Relaxed surfaces of MnO (P63mc)

Miller indices refer to the conventional cell with roughly a = 3.4 Å, c = 5.3 Å. A slab's termination, or an adsorbate's site, needn't be the most stable one. Unless it was free, the lattice is the bulk crystal's, which may come from another functional.

A (10-10) slab with CO added as an adsorbate (CMn16O17), relaxed in r2SCAN+U with the first 10 atoms held:
34
Lattice="3.4117 5.4303 0 -3.4117 5.4303 0 0 0 23.9031" pbc="T T F"
O -1.706 7.51 5.966
O 1.705 7.465 5.972
Mn -1.705 5.628 6.249
Mn 1.705 5.58 6.25
Mn -0.009 2.714 6.755
Mn 0.007 8.148 6.754
O -0.011 4.772 6.906
O 0.012 10.205 6.907
O -0.001 2.051 8.767
O -0.003 7.481 8.763
Mn 0.001 0.017 8.889
Mn -0.002 5.446 8.888
Mn -1.707 8.136 9.68
Mn 1.703 8.145 9.667
O -1.706 4.771 9.786
O 1.705 4.762 9.772
O -1.706 7.489 11.641
O 1.707 7.481 11.618
Mn -1.705 5.433 11.74
Mn 1.706 5.428 11.723
Mn -0.014 2.735 12.526
Mn 0.015 8.163 12.525
O 0.005 4.773 12.642
O -0.004 10.202 12.64
O 0.01 2.066 14.495
O -0.004 7.496 14.494
Mn -3.375 5.43 14.634
Mn -0.036 5.432 14.638
Mn 1.71 2.952 15.08
Mn -1.703 2.742 15.381
O -1.706 4.666 15.408
O 1.707 4.831 15.45
C 1.77 6.979 17.267
O 1.878 6.412 18.235

A (10-10) slab with CO added as an adsorbate (CMn16O17), relaxed in r2SCAN+U with the first 10 atoms held:
34
Lattice="3.4117 5.4303 0 -3.4117 5.4303 0 0 0 23.9031" pbc="T T F"
O -1.706 7.51 5.966
O 1.705 7.465 5.972
Mn -1.705 5.628 6.249
Mn 1.705 5.58 6.25
Mn -0.009 2.714 6.755
Mn 0.007 8.148 6.754
O -0.011 4.772 6.906
O 0.012 10.205 6.907
O -0.001 2.051 8.767
O -0.003 7.481 8.763
Mn 0.001 0.016 8.89
Mn -0.002 5.445 8.888
Mn -1.707 8.134 9.679
Mn 1.703 8.141 9.67
O -1.707 4.766 9.785
O 1.705 4.76 9.772
O -1.706 7.481 11.638
O 1.705 7.474 11.621
Mn -1.707 5.425 11.739
Mn 1.705 5.421 11.726
Mn -0.012 2.724 12.526
Mn 0.011 8.154 12.527
O 0.003 4.763 12.641
O -0.005 10.193 12.642
O 0.019 2.056 14.496
O -0.018 7.485 14.497
Mn -3.368 5.422 14.636
Mn -0.045 5.422 14.637
Mn 1.707 2.962 15.085
Mn -1.706 2.718 15.372
O -1.707 4.643 15.409
O 1.705 4.84 15.451
C 1.719 6.94 17.252
O 1.732 6.368 18.224

A (10-10) slab with H2O added as an adsorbate (H2Mn16O17), relaxed in r2SCAN+U with the first 10 atoms held:
35
Lattice="3.4117 5.4303 0 -3.4117 5.4303 0 0 0 23.9031" pbc="T T F"
O -1.706 7.51 5.966
O 1.705 7.465 5.972
Mn -1.705 5.628 6.249
Mn 1.705 5.58 6.25
Mn -0.009 2.714 6.755
Mn 0.007 8.148 6.754
O -0.011 4.772 6.906
O 0.012 10.205 6.907
O -0.001 2.051 8.767
O -0.003 7.481 8.763
Mn 0 0.017 8.888
Mn -0.005 5.446 8.887
Mn -1.707 8.133 9.682
Mn 1.703 8.144 9.669
O -1.709 4.77 9.789
O 1.703 4.761 9.769
O -1.713 7.483 11.64
O 1.701 7.482 11.621
Mn -1.714 5.428 11.742
Mn 1.697 5.43 11.716
Mn -0.018 2.722 12.54
Mn 0.006 8.153 12.535
O 0.002 4.766 12.642
O -0.019 10.197 12.641
O 0.008 2.073 14.513
O -0.018 7.497 14.505
Mn -3.381 5.439 14.615
Mn -0.063 5.434 14.616
Mn 1.705 2.921 15.133
Mn -1.719 2.794 15.418
O -1.724 4.732 15.448
O 1.694 4.831 15.52
H 1.674 5.891 16.562
O 1.625 6.809 17.058
H 2.269 6.794 17.77

A (10-10) slab with H2O added as an adsorbate (H2Mn16O17), relaxed in r2SCAN+U with the first 10 atoms held:
35
Lattice="3.4117 5.4303 0 -3.4117 5.4303 0 0 0 23.9031" pbc="T T F"
O -1.706 7.51 5.966
O 1.705 7.465 5.972
Mn -1.705 5.628 6.249
Mn 1.705 5.58 6.25
Mn -0.009 2.714 6.755
Mn 0.007 8.148 6.754
O -0.011 4.772 6.906
O 0.012 10.205 6.907
O -0.001 2.051 8.767
O -0.003 7.481 8.763
Mn 0.001 0.017 8.888
Mn -0.003 5.446 8.887
Mn -1.707 8.126 9.69
Mn 1.703 8.146 9.666
O -1.707 4.772 9.791
O 1.705 4.755 9.765
O -1.709 7.476 11.649
O 1.705 7.483 11.614
Mn -1.707 5.422 11.745
Mn 1.703 5.432 11.706
Mn -0.019 2.715 12.549
Mn 0.016 8.148 12.543
O 0.016 4.762 12.641
O -0.02 10.194 12.64
O -0.017 2.053 14.508
O 0.016 7.481 14.497
Mn -3.347 5.426 14.601
Mn -0.069 5.425 14.602
Mn -1.704 8.124 15.203
O -1.709 4.686 15.42
O 1.706 4.685 15.515
Mn -1.711 2.742 15.597
H 1.695 5.349 16.309
O 1.654 6.703 16.965
H 1.726 6.794 17.915
